Relaxed crystal structures

ZrO2 (P21/m), relaxed in r2SCAN:
{"group": "P2_1/m", "cell": {"a": 3.842, "b": 3.493, "c": 5.438, "beta": 103.52}, "sites": [["Zr", "2e", 0.8296, 0.25, 0.2317], ["O", "2e", 0.2644, 0.25, 0.0648], ["O", "2e", 0.2338, 0.25, 0.5798]]}

ZrO2 (P21/m), relaxed in r2SCAN:
{"group": "P2_1/m", "cell": {"a": 10.395, "b": 3.449, "c": 27.928, "beta": 100.72}, "sites": [["Zr", "2e", 0.247, 0.25, 0.0942], ["Zr", "2e", 0.6034, 0.25, 0.1629], ["Zr", "2e", 0.9502, 0.25, 0.2357], ["Zr", "2e", 0.3077, 0.25, 0.3058], ["Zr", "2e", 0.6613, 0.25, 0.3777], ["Zr", "2e", 0.0175, 0.25, 0.4494], ["Zr", "2e", 0.3721, 0.25, 0.5208], ["Zr", "2e", 0.7267, 0.25, 0.5925], ["Zr", "2e", 0.0824, 0.25, 0.6632], ["Zr", "2e", 0.4362, 0.25, 0.7359], ["Zr", "2e", 0.7958, 0.25, 0.807], ["Zr", "2e", 0.1405, 0.25, 0.8787], ["Zr", "2e", 0.5129, 0.25, 0.9493], ["O", "2e", 0.4467, 0.25, 0.1009], ["O", "2e", 0.8031, 0.25, 0.1726], ["O", "2e", 0.1549, 0.25, 0.2409], ["O", "2e", 0.5098, 0.25, 0.3134], ["O", "2e", 0.865, 0.25, 0.3854], ["O", "2e", 0.2206, 0.25, 0.4565], ["O", "2e", 0.5753, 0.25, 0.5282], ["O", "2e", 0.9297, 0.25, 0.5994], ["O", "2e", 0.2858, 0.25, 0.6708], ["O", "2e", 0.6401, 0.25, 0.7437], ["O", "2e", -0.0019, 0.25, 0.8134], ["O", "2e", 0.345, 0.25, 0.8879], ["O", "2e", 0.7125, 0.25, 0.9485], ["O", "2e", 0.5664, 0.25, 0.0267], ["O", "2e", 0.8936, 0.25, 0.0896], ["O", "2e", 0.2879, 0.25, 0.1695], ["O", "2e", 0.6427, 0.25, 0.2423], ["O", "2e", 0.9972, 0.25, 0.3142], ["O", "2e", 0.3511, 0.25, 0.3845], ["O", "2e", 0.7061, 0.25, 0.4564], ["O", "2e", 0.0615, 0.25, 0.5279], ["O", "2e", 0.4172, 0.25, 0.5994], ["O", "2e", 0.7708, 0.25, 0.6716], ["O", "2e", 0.127, 0.25, 0.7413], ["O", "2e", 0.4758, 0.25, 0.8145], ["O", "2e", 0.8529, 0.25, 0.8842]]}

ZrO2 (P21/m), relaxed in r2SCAN:
{"group": "P2_1/m", "cell": {"a": 11.405, "b": 3.489, "c": 23.359, "beta": 87.52}, "sites": [["Zr", "2e", 0.9615, 0.25, 0.0653], ["Zr", "2e", 0.65, 0.25, 0.1446], ["Zr", "2e", 0.3404, 0.25, 0.2227], ["Zr", "2e", 1.0346, 0.25, 0.2993], ["Zr", "2e", 0.73, 0.25, 0.3749], ["Zr", "2e", 0.426, 0.25, 0.4514], ["Zr", "2e", 0.1216, 0.25, 0.5276], ["Zr", "2e", 0.8172, 0.25, 0.6032], ["Zr", "2e", 0.5133, 0.25, 0.6794], ["Zr", "2e", 0.2085, 0.25, 0.7559], ["Zr", "2e", 0.9035, 0.25, 0.8308], ["Zr", "2e", 0.5972, 0.25, 0.906], ["Zr", "2e", 0.2913, 0.25, 0.9848], ["O", "2e", 0.7715, 0.25, 0.0717], ["O", "2e", 0.4619, 0.25, 0.152], ["O", "2e", 0.1515, 0.25, 0.2291], ["O", "2e", 0.8464, 0.25, 0.3036], ["O", "2e", 0.5424, 0.25, 0.3802], ["O", "2e", 0.2383, 0.25, 0.4568], ["O", "2e", 0.9339, 0.25, 0.5323], ["O", "2e", 0.6297, 0.25, 0.6082], ["O", "2e", 0.3253, 0.25, 0.685], ["O", "2e", 0.0214, 0.25, 0.7612], ["O", "2e", 0.7167, 0.25, 0.8345], ["O", "2e", 0.411, 0.25, 0.9124], ["O", "2e", 0.0969, 0.25, 0.9983], ["O", "2e", 0.6164, 0.25, -0.0047], ["O", "2e", 0.3152, 0.25, 0.0717], ["O", "2e", 0.1004, 0.25, 0.1219], ["O", "2e", 0.7998, 0.25, 0.1952], ["O", "2e", 0.4926, 0.25, 0.2724], ["O", "2e", 0.187, 0.25, 0.3492], ["O", "2e", 0.8832, 0.25, 0.4244], ["O", "2e", 0.579, 0.25, 0.5006], ["O", "2e", 0.2745, 0.25, 0.5773], ["O", "2e", -0.0295, 0.25, 0.6531], ["O", "2e", 0.6653, 0.25, 0.7284], ["O", "2e", 0.3572, 0.25, 0.8068], ["O", "2e", 0.0499, 0.25, 0.888]]}
